Relaxed point defects in LuBi2Na3Te6 (C2/m)

Each is one defect in a periodic cell, named by the atoms that it adds and removes. Nearby atoms may have rearranged, and its site needn't be the most stable one. Unless it was free, the lattice is the bulk crystal's, which may come from another functional.

One interstitial H atom (Bi6HLu3Na9Te18, net moment 1 μB), relaxed in r2SCAN+rVV10 with the lattice free:
37
Lattice="-1.2616 6.649 -7.4258 -1.3467 -6.7288 -7.4804 -7.6192 0.0462 22.3259" pbc="T T T"
Te -2.867 -0.369 -9.487
H -1.808 0.95 -8.623
Te -3.904 -2.284 -5.753
Te -3.82 1.983 -5.838
Na -2.575 4.065 -3.903
Na -2.571 -4.403 -3.753
Na -2.526 -0.104 -3.763
Te -1.165 -2.191 -1.75
Te -5.147 -0.074 -1.812
Te -1.189 2.108 -1.759
Bi -3.787 -2.282 -0.055
Lu -7.637 -0.077 -0.037
Bi -3.802 2.127 -0.021
Te -6.394 -2.239 1.7
Te -2.461 -0.078 1.743
Te -6.396 2.091 1.725
Na -5.037 -4.406 3.641
Na -5.073 -0.041 3.697
Na -5.072 4.305 3.7
Te -3.769 -2.22 5.637
Te -7.682 -0.015 5.66
Te -3.75 2.158 5.675
Bi -6.34 -2.198 7.444
Lu -2.576 -0.067 7.394
Lu -10.167 -0.049 7.435
Bi -6.331 2.221 7.42
Te -4.99 0.006 9.206
Te -8.954 2.174 9.165
Te -8.821 -1.987 9.318
Na -7.64 -4.368 11.119
Na -7.571 0.121 11.23
Na -7.558 4.369 11.153
Te -6.303 -2.144 13.105
Te -6.206 2.23 13.149
Bi -8.937 -2.265 14.818
Bi -8.682 2.354 14.991
Te -7.542 -0.034 16.598
